Relaxed structures from a DFT study of interstitial H at the 1/2⟨111⟩ 71° mixed dislocation in Mo (Im-3m)

They can include metastable forms and reference structures, such as a clean host or a free molecule. Learned potentials proposed many of the starting structures, and made any amorphous part.

The defect in the dipole's cell (HMo609), relaxed in PBEsol with the first 414 atoms held:
610
Lattice="37.2058 0 -0.4518 1.2365 31.0146 0.4354 0 0 8.1315" pbc="T T T"
Mo 36.503 13.11 -0.17
Mo 36.82 4.25 -0.085
Mo 21.181 4.267 -0.144
Mo 25.13 6.333 -0.12
Mo 32.86 6.316 -0.112
Mo 17.371 6.608 -0.111
Mo 28.992 8.49 -0.117
Mo 36.648 8.634 -0.127
Mo 21.357 8.67 -0.1
Mo 32.789 10.741 -0.128
Mo 25.204 10.775 -0.101
Mo 28.992 12.929 -0.115
Mo 21.506 13.174 -0.055
Mo 13.905 9.036 0.001
Mo 17.725 11.089 -0.047
Mo 14.124 13.567 0.037
Mo 17.855 15.637 0.018
Mo 10.41 11.468 0.111
Mo 10.399 15.875 0.106
Mo 6.924 9.01 0.228
Mo 6.688 13.537 0.182
Mo 2.95 15.581 0.2
Mo 3.434 6.584 0.337
Mo 3.089 11.046 0.273
Mo 3.693 2.279 0.429
Mo 7.634 4.643 0.438
Mo 7.77 0.3 0.521
Mo 15.705 0.194 0.643
Mo 11.747 2.535 0.604
Mo 19.779 2.158 0.719
Mo 15.888 4.507 0.737
Mo 11.963 6.821 0.708
Mo 35.569 2.031 0.842
Mo 31.592 4.093 0.797
Mo 23.794 4.17 0.767
Mo 27.705 6.286 0.785
Mo 35.445 6.386 0.794
Mo 19.969 6.503 0.786
Mo 31.546 8.502 0.784
Mo 23.896 8.584 0.795
Mo 16.336 8.886 0.841
Mo 27.727 10.72 0.792
Mo 35.31 10.815 0.764
Mo 20.198 10.967 0.831
Mo 31.505 12.939 0.774
Mo 23.987 13.062 0.827
Mo 16.582 13.432 0.902
Mo 20.321 15.509 0.894
Mo 5.072 28.987 0.946
Mo 9.275 9.206 1.041
Mo 12.848 11.391 0.952
Mo 9.16 13.642 1.036
Mo 12.898 15.846 0.98
Mo 16.654 17.957 0.961
Mo 9.136 18.08 1.014
Mo 5.331 20.204 1.024
Mo 12.914 20.298 0.997
Mo 16.745 22.435 0.993
Mo 9.094 22.517 1.004
Mo 5.196 24.632 0.994
Mo 12.935 24.733 1.003
Mo 16.847 26.849 1.021
Mo 9.049 26.926 0.991
Mo 12.955 29.146 1.013
Mo 5.542 11.198 1.137
Mo 5.418 15.718 1.07
Mo 1.664 17.777 1.082
Mo 6.079 6.699 1.244
Mo 1.978 8.735 1.219
Mo 1.771 13.242 1.159
Mo 2.253 4.361 1.279
Mo 2.436 0.066 1.365
Mo 6.379 2.417 1.367
Mo 10.411 0.344 1.469
Mo 10.405 4.759 1.465
Mo 18.37 0.067 1.57
Mo 14.434 2.425 1.569
Mo 37.691 15.438 1.589
Mo 26.396 4.1 1.68
Mo 34.199 4.157 1.712
Mo 18.549 4.379 1.656
Mo 30.28 6.28 1.691
Mo 22.553 6.41 1.687
Mo 14.726 6.717 1.691
Mo 26.442 8.519 1.693
Mo 34.1 8.553 1.686
Mo 18.83 8.77 1.719
Mo 30.258 10.707 1.687
Mo 22.694 10.862 1.719
Mo 26.483 12.975 1.71
Mo 34.012 13.005 1.66
Mo 15.277 11.234 1.798
Mo 19.039 13.299 1.776
Mo 22.786 15.382 1.77
Mo 19.135 17.845 1.843
Mo 11.562 9.219 1.891
Mo 11.65 13.653 1.893
Mo 7.902 15.827 1.942
Mo 15.384 15.757 1.855
Mo 11.649 18.09 1.903
Mo 15.437 20.244 1.889
Mo 7.852 20.278 1.916
Mo 19.283 22.349 1.888
Mo 3.993 22.384 1.915
Mo 11.648 22.529 1.905
Mo 7.78 24.703 1.9
Mo 15.511 24.686 1.909
Mo 3.821 26.769 1.873
Mo 11.648 26.949 1.905
Mo 7.714 29.086 1.871
Mo 15.577 29.082 1.937
Mo 7.973 11.368 1.982
Mo 4.231 13.387 2.03
Mo 4.138 17.908 1.959
Mo 0.83 6.478 2.149
Mo 4.482 8.855 2.097
Mo 0.609 10.919 2.105
Mo 1.02 2.149 2.216
Mo 4.919 4.491 2.198
Mo 8.834 6.815 2.218
Mo 5.109 0.192 2.293
Mo 9.07 2.532 2.331
Mo 13.05 0.301 2.416
Mo 17.114 2.289 2.507
Mo 13.177 4.653 2.495
Mo 36.503 13.11 2.54
Mo 36.82 4.25 2.625
Mo 21.181 4.267 2.567
Mo 25.13 6.333 2.59
Mo 32.86 6.316 2.599
Mo 17.371 6.608 2.6
Mo 28.992 8.49 2.594
Mo 36.648 8.634 2.584
Mo 21.357 8.67 2.61
Mo 32.789 10.741 2.583
Mo 25.204 10.775 2.61
Mo 28.992 12.929 2.596
Mo 13.905 9.036 2.712
Mo 17.725 11.089 2.663
Mo 21.506 13.174 2.656
Mo 14.124 13.567 2.748
Mo 17.855 15.637 2.729
Mo 10.41 11.467 2.822
Mo 10.399 15.875 2.816
Mo 6.629 18.014 2.839
Mo 14.158 18.044 2.789
Mo 2.826 20.1 2.846
Mo 17.947 20.157 2.78
Mo 10.383 20.311 2.812
Mo 6.541 22.465 2.813
Mo 14.199 22.5 2.805
Mo 18.088 24.609 2.811
Mo 10.36 24.739 2.807
Mo 6.441 26.862 2.786
Mo 14.244 26.919 2.819
Mo 10.339 29.147 2.796
Mo 6.924 9.01 2.939
Mo 6.688 13.537 2.893
Mo 2.95 15.581 2.911
Mo 18.212 28.98 2.86
Mo 3.434 6.584 3.047
Mo 3.089 11.046 2.983
Mo 3.693 2.279 3.139
Mo 7.634 4.643 3.148
Mo 7.77 0.3 3.232
Mo 11.747 2.535 3.315
Mo 15.705 0.194 3.353
Mo 19.779 2.158 3.43
Mo 15.888 4.507 3.448
Mo 11.963 6.821 3.419
Mo 31.592 4.093 3.508
Mo 23.794 4.17 3.477
Mo 27.705 6.286 3.495
Mo 35.445 6.386 3.505
Mo 19.969 6.503 3.497
Mo 31.546 8.502 3.495
Mo 23.896 8.584 3.505
Mo 27.727 10.72 3.502
Mo 35.31 10.815 3.475
Mo 20.198 10.967 3.542
Mo 31.505 12.939 3.485
Mo 23.987 13.062 3.537
Mo 35.569 2.031 3.553
Mo 16.336 8.886 3.552
Mo 16.582 13.432 3.612
Mo 20.321 15.509 3.605
Mo 12.848 11.391 3.662
Mo 9.16 13.642 3.746
Mo 12.898 15.846 3.691
Mo 16.654 17.957 3.672
Mo 9.136 18.08 3.725
Mo 5.331 20.204 3.735
Mo 12.914 20.298 3.707
Mo 16.745 22.435 3.704
Mo 9.094 22.517 3.714
Mo 5.196 24.632 3.704
Mo 12.935 24.733 3.714
Mo 16.847 26.849 3.732
Mo 9.049 26.926 3.701
Mo 5.072 28.987 3.657
Mo 12.955 29.146 3.724
Mo 9.274 9.205 3.752
Mo 5.542 11.198 3.848
Mo 5.418 15.718 3.78
Mo 1.664 17.777 3.792
Mo 1.978 8.735 3.929
Mo 1.771 13.242 3.869
Mo 2.253 4.361 3.99
Mo 6.079 6.699 3.954
Mo 2.436 0.066 4.075
Mo 6.379 2.417 4.078
Mo 10.411 0.344 4.179
Mo 10.405 4.759 4.176
Mo 18.37 0.067 4.28
Mo 14.434 2.425 4.279
Mo 37.691 15.438 4.299
Mo 26.396 4.1 4.39
Mo 34.199 4.157 4.423
Mo 18.549 4.379 4.367
Mo 30.28 6.28 4.402
Mo 22.553 6.41 4.398
Mo 14.726 6.717 4.402
Mo 26.442 8.519 4.404
Mo 34.1 8.553 4.396
Mo 18.83 8.77 4.429
Mo 30.258 10.707 4.397
Mo 22.694 10.862 4.429
Mo 26.483 12.975 4.42
Mo 34.012 13.005 4.37
Mo 15.277 11.234 4.509
Mo 19.039 13.299 4.487
Mo 22.786 15.382 4.48
Mo 11.562 9.219 4.602
Mo 11.65 13.653 4.603
Mo 15.384 15.757 4.565
Mo 19.135 17.845 4.553
Mo 11.649 18.09 4.613
Mo 15.437 20.244 4.6
Mo 7.852 20.278 4.627
Mo 19.283 22.349 4.599
Mo 3.993 22.384 4.626
Mo 11.648 22.529 4.616
Mo 7.78 24.703 4.61
Mo 15.511 24.686 4.619
Mo 3.821 26.769 4.584
Mo 11.648 26.949 4.616
Mo 7.714 29.086 4.581
Mo 15.577 29.082 4.647
Mo 7.973 11.368 4.693
Mo 4.231 13.387 4.741
Mo 7.902 15.827 4.653
Mo 4.138 17.908 4.669
Mo 4.482 8.855 4.808
Mo 0.609 10.919 4.816
Mo 1.02 2.149 4.926
Mo 4.919 4.491 4.909
Mo 0.83 6.478 4.86
Mo 8.834 6.815 4.928
Mo 5.109 0.192 5.004
Mo 9.07 2.532 5.041
Mo 13.05 0.301 5.126
Mo 17.114 2.289 5.218
Mo 13.177 4.653 5.205
Mo 36.82 4.25 5.336
Mo 21.181 4.267 5.277
Mo 25.13 6.333 5.301
Mo 32.86 6.316 5.309
Mo 17.371 6.608 5.31
Mo 28.992 8.49 5.304
Mo 36.648 8.634 5.294
Mo 21.357 8.67 5.321
Mo 32.788 10.741 5.293
Mo 25.204 10.775 5.32
Mo 28.992 12.929 5.307
Mo 36.503 13.11 5.251
Mo 13.905 9.036 5.422
Mo 17.725 11.089 5.374
Mo 21.506 13.174 5.366
Mo 17.855 15.637 5.439
Mo 10.41 11.467 5.532
Mo 14.124 13.567 5.459
Mo 10.399 15.875 5.527
Mo 14.158 18.044 5.5
Mo 17.947 20.157 5.49
Mo 10.383 20.311 5.522
Mo 6.541 22.465 5.524
Mo 14.199 22.5 5.516
Mo 18.088 24.609 5.522
Mo 10.36 24.739 5.518
Mo 6.441 26.862 5.497
Mo 14.244 26.919 5.529
Mo 10.339 29.147 5.507
Mo 6.924 9.01 5.649
Mo 6.688 13.537 5.603
Mo 2.95 15.581 5.621
Mo 6.629 18.014 5.55
Mo 2.826 20.1 5.556
Mo 18.212 28.98 5.57
Mo 3.089 11.046 5.694
Mo 3.693 2.279 5.85
Mo 3.434 6.584 5.758
Mo 7.77 0.3 5.942
Mo 7.634 4.642 5.859
Mo 11.747 2.535 6.025
Mo 15.705 0.194 6.064
Mo 19.779 2.158 6.14
Mo 11.963 6.821 6.129
Mo 31.592 4.093 6.218
Mo 23.794 4.17 6.188
Mo 15.888 4.507 6.158
Mo 27.705 6.286 6.206
Mo 35.445 6.386 6.215
Mo 19.969 6.503 6.207
Mo 31.546 8.502 6.205
Mo 23.896 8.584 6.216
Mo 27.727 10.72 6.213
Mo 35.31 10.815 6.185
Mo 31.505 12.939 6.195
Mo 23.987 13.062 6.248
Mo 35.569 2.031 6.263
Mo 16.336 8.886 6.262
Mo 20.198 10.967 6.252
Mo 16.582 13.432 6.323
Mo 20.321 15.509 6.315
Mo 12.848 11.39 6.373
Mo 12.898 15.846 6.401
Mo 16.654 17.957 6.382
Mo 9.136 18.08 6.435
Mo 5.331 20.204 6.445
Mo 12.914 20.298 6.418
Mo 16.745 22.435 6.415
Mo 9.094 22.517 6.425
Mo 5.196 24.632 6.415
Mo 12.935 24.733 6.424
Mo 16.847 26.849 6.442
Mo 9.049 26.926 6.412
Mo 5.072 28.987 6.367
Mo 12.955 29.146 6.434
Mo 9.274 9.206 6.463
Mo 9.16 13.642 6.457
Mo 5.418 15.718 6.491
Mo 1.664 17.777 6.503
Mo 1.978 8.735 6.64
Mo 5.542 11.198 6.558
Mo 1.771 13.242 6.58
Mo 2.253 4.361 6.7
Mo 6.079 6.699 6.665
Mo 2.436 0.066 6.786
Mo 6.379 2.417 6.789
Mo 10.411 0.344 6.89
Mo 10.405 4.758 6.887
Mo 18.37 0.067 6.991
Mo 14.434 2.425 6.99
Mo 37.691 15.438 7.009
Mo 26.396 4.1 7.101
Mo 34.199 4.157 7.134
Mo 18.549 4.379 7.078
Mo 30.28 6.28 7.113
Mo 22.553 6.41 7.109
Mo 14.726 6.717 7.113
Mo 26.442 8.519 7.115
Mo 34.1 8.553 7.107
Mo 18.83 8.77 7.14
Mo 30.258 10.707 7.108
Mo 22.694 10.862 7.14
Mo 26.483 12.975 7.131
Mo 34.012 13.005 7.081
Mo 15.277 11.234 7.22
Mo 19.039 13.299 7.198
Mo 22.786 15.382 7.191
Mo 11.562 9.219 7.313
Mo 11.65 13.653 7.314
Mo 15.384 15.757 7.276
Mo 19.135 17.845 7.264
Mo 11.649 18.09 7.324
Mo 15.437 20.244 7.311
Mo 7.852 20.278 7.338
Mo 19.283 22.349 7.31
Mo 3.993 22.384 7.337
Mo 11.648 22.529 7.327
Mo 7.78 24.703 7.321
Mo 15.511 24.686 7.33
Mo 3.821 26.769 7.295
Mo 11.648 26.949 7.327
Mo 7.714 29.086 7.292
Mo 7.973 11.368 7.404
Mo 7.902 15.827 7.364
Mo 4.138 17.908 7.38
Mo 15.577 29.082 7.358
Mo 4.482 8.855 7.519
Mo 0.609 10.919 7.527
Mo 4.231 13.387 7.452
Mo 1.02 2.149 7.637
Mo 4.919 4.491 7.62
Mo 0.83 6.478 7.571
Mo 8.834 6.815 7.639
Mo 5.109 0.192 7.715
Mo 13.05 0.301 7.837
Mo 9.07 2.532 7.752
Mo 17.114 2.289 7.929
Mo 13.177 4.653 7.916
Mo 14.158 18.044 8.211
Mo 17.947 20.157 8.201
Mo 10.383 20.311 8.233
Mo 6.541 22.465 8.235
Mo 14.199 22.5 8.227
Mo 18.088 24.609 8.233
Mo 10.36 24.739 8.229
Mo 6.441 26.862 8.208
Mo 14.244 26.919 8.24
Mo 10.339 29.147 8.218
Mo 6.629 18.014 8.261
Mo 2.826 20.1 8.267
Mo 18.212 28.98 8.281
Mo 32.739 15.192 -0.154
Mo 25.064 1.938 -0.149
Mo 32.926 1.933 -0.082
Mo 28.992 4.07 -0.117
Mo 25.256 15.262 -0.066
Mo 21.602 17.719 0.013
Mo 25.361 19.784 -0.007
Mo 21.807 22.248 0.072
Mo 25.893 24.302 0.101
Mo 22.087 26.642 0.133
Mo 26.202 28.599 0.219
Mo 22.27 30.954 0.218
Mo 30.24 26.256 0.33
Mo 30.23 30.673 0.318
Mo 34.263 28.604 0.422
Mo 38.206 30.954 0.424
Mo 34.584 24.319 0.542
Mo 35.223 15.3 0.719
Mo 35.101 19.819 0.65
Mo 31.37 21.805 0.746
Mo 27.685 1.873 0.775
Mo 27.742 15.172 0.808
Mo 31.482 17.374 0.754
Mo 27.793 19.629 0.837
Mo 24.059 17.586 0.888
Mo 20.442 20.051 0.958
Mo 24.299 22.132 0.952
Mo 1.46 22.283 1.021
Mo 20.669 24.515 1.004
Mo 1.186 26.659 0.961
Mo 28.577 24.178 1.107
Mo 24.744 26.516 1.054
Mo 20.859 28.862 1.069
Mo 24.934 30.828 1.145
Mo 28.893 28.483 1.183
Mo 32.87 30.718 1.266
Mo 33.016 26.382 1.354
Mo 36.951 28.743 1.359
Mo 37.553 19.973 1.516
Mo 37.215 24.436 1.452
Mo 22.428 2.04 1.639
Mo 33.953 17.481 1.606
Mo 33.722 22.007 1.553
Mo 30.301 1.871 1.702
Mo 30.241 15.144 1.683
Mo 30.231 19.544 1.68
Mo 26.516 17.45 1.753
Mo 22.914 19.928 1.838
Mo 26.728 21.978 1.797
Mo 23.261 24.412 1.902
Mo 19.459 26.752 1.933
Mo 27.448 26.375 2.005
Mo 23.523 28.734 1.992
Mo 27.591 30.717 2.082
Mo 31.568 28.48 2.164
Mo 35.532 30.828 2.206
Mo 31.855 24.191 2.306
Mo 35.729 26.531 2.301
Mo 36.163 22.164 2.4
Mo 36.411 17.631 2.469
Mo 32.67 19.65 2.516
Mo 25.064 1.937 2.562
Mo 32.925 1.932 2.628
Mo 28.993 4.07 2.593
Mo 32.739 15.191 2.557
Mo 25.257 15.262 2.644
Mo 28.99 17.364 2.607
Mo 29.076 21.793 2.613
Mo 21.602 17.72 2.723
Mo 25.362 19.784 2.704
Mo 2.417 28.871 2.735
Mo 21.808 22.248 2.782
Mo 25.898 24.303 2.814
Mo 2.607 24.541 2.801
Mo 22.087 26.643 2.844
Mo 26.203 28.598 2.93
Mo 22.27 30.953 2.929
Mo 30.231 26.246 3.028
Mo 30.23 30.673 3.03
Mo 34.264 28.604 3.131
Mo 38.206 30.953 3.134
Mo 34.571 24.322 3.254
Mo 35.223 15.3 3.429
Mo 35.1 19.82 3.361
Mo 27.686 1.873 3.485
Mo 27.742 15.171 3.52
Mo 31.482 17.375 3.464
Mo 27.791 19.627 3.55
Mo 31.366 21.809 3.454
Mo 24.059 17.586 3.599
Mo 20.442 20.051 3.669
Mo 24.301 22.132 3.662
Mo 1.46 22.283 3.732
Mo 20.67 24.516 3.714
Mo 1.186 26.66 3.672
Mo 28.657 24.195 3.785
Mo 24.744 26.517 3.763
Mo 20.86 28.862 3.78
Mo 28.894 28.48 3.894
Mo 24.935 30.828 3.856
Mo 32.87 30.717 3.977
Mo 33.018 26.381 4.064
Mo 36.952 28.743 4.07
Mo 37.553 19.972 4.225
Mo 37.215 24.436 4.16
Mo 22.428 2.04 4.349
Mo 33.953 17.481 4.317
Mo 33.718 22.012 4.264
Mo 30.301 1.872 4.413
Mo 30.241 15.144 4.393
Mo 30.231 19.547 4.388
Mo 26.517 17.451 4.463
Mo 22.914 19.929 4.548
Mo 26.736 21.987 4.507
Mo 23.261 24.413 4.612
Mo 19.459 26.752 4.643
Mo 27.455 26.371 4.711
Mo 23.524 28.734 4.703
Mo 27.591 30.717 4.793
Mo 31.571 28.484 4.874
Mo 35.533 30.828 4.916
Mo 31.826 24.203 4.986
Mo 35.729 26.531 5.01
Mo 36.163 22.163 5.11
Mo 36.411 17.631 5.179
Mo 32.67 19.651 5.227
Mo 25.064 1.938 5.272
Mo 32.925 1.933 5.338
Mo 28.992 4.07 5.304
Mo 32.739 15.192 5.267
Mo 28.991 17.364 5.318
Mo 29.079 21.794 5.325
Mo 25.256 15.262 5.355
Mo 21.602 17.72 5.434
Mo 25.362 19.786 5.414
Mo 2.417 28.871 5.446
Mo 21.808 22.248 5.493
Mo 25.903 24.305 5.519
Mo 2.607 24.541 5.512
Mo 22.087 26.642 5.554
Mo 26.205 28.597 5.641
Mo 22.27 30.953 5.639
Mo 30.248 26.263 5.731
Mo 30.23 30.672 5.74
Mo 34.265 28.605 5.842
Mo 38.206 30.954 5.845
Mo 34.583 24.319 5.96
Mo 35.223 15.3 6.14
Mo 35.101 19.818 6.071
Mo 27.685 1.873 6.195
Mo 27.742 15.172 6.229
Mo 31.482 17.375 6.175
Mo 31.37 21.811 6.166
Mo 24.059 17.586 6.308
Mo 27.791 19.626 6.26
Mo 20.442 20.051 6.379
Mo 24.3 22.134 6.372
Mo 1.46 22.283 6.442
Mo 20.669 24.516 6.425
Mo 1.186 26.659 6.382
Mo 28.601 24.174 6.465
Mo 24.744 26.516 6.473
Mo 20.859 28.862 6.49
Mo 28.893 28.478 6.604
Mo 24.935 30.828 6.566
Mo 32.871 30.718 6.687
Mo 33.023 26.383 6.769
Mo 36.951 28.743 6.78
Mo 37.554 19.972 6.936
Mo 37.215 24.436 6.871
Mo 33.954 17.481 7.027
Mo 33.727 22 6.973
Mo 30.301 1.872 7.123
Mo 22.428 2.04 7.06
Mo 30.241 15.144 7.104
Mo 30.232 19.546 7.097
Mo 26.517 17.451 7.174
Mo 26.729 21.979 7.218
Mo 22.914 19.929 7.258
Mo 23.262 24.412 7.322
Mo 27.444 26.375 7.424
Mo 19.459 26.752 7.354
Mo 23.523 28.734 7.413
Mo 27.591 30.716 7.503
Mo 31.571 28.485 7.586
Mo 35.532 30.828 7.627
Mo 31.932 24.178 7.706
Mo 35.73 26.531 7.721
Mo 36.165 22.163 7.821
Mo 36.411 17.631 7.891
Mo 32.669 19.65 7.938
H 29.951 24.415 7.902
Mo 28.991 17.363 8.028
Mo 29.074 21.784 8.036
Mo 2.608 24.541 8.222
Mo 2.417 28.871 8.156
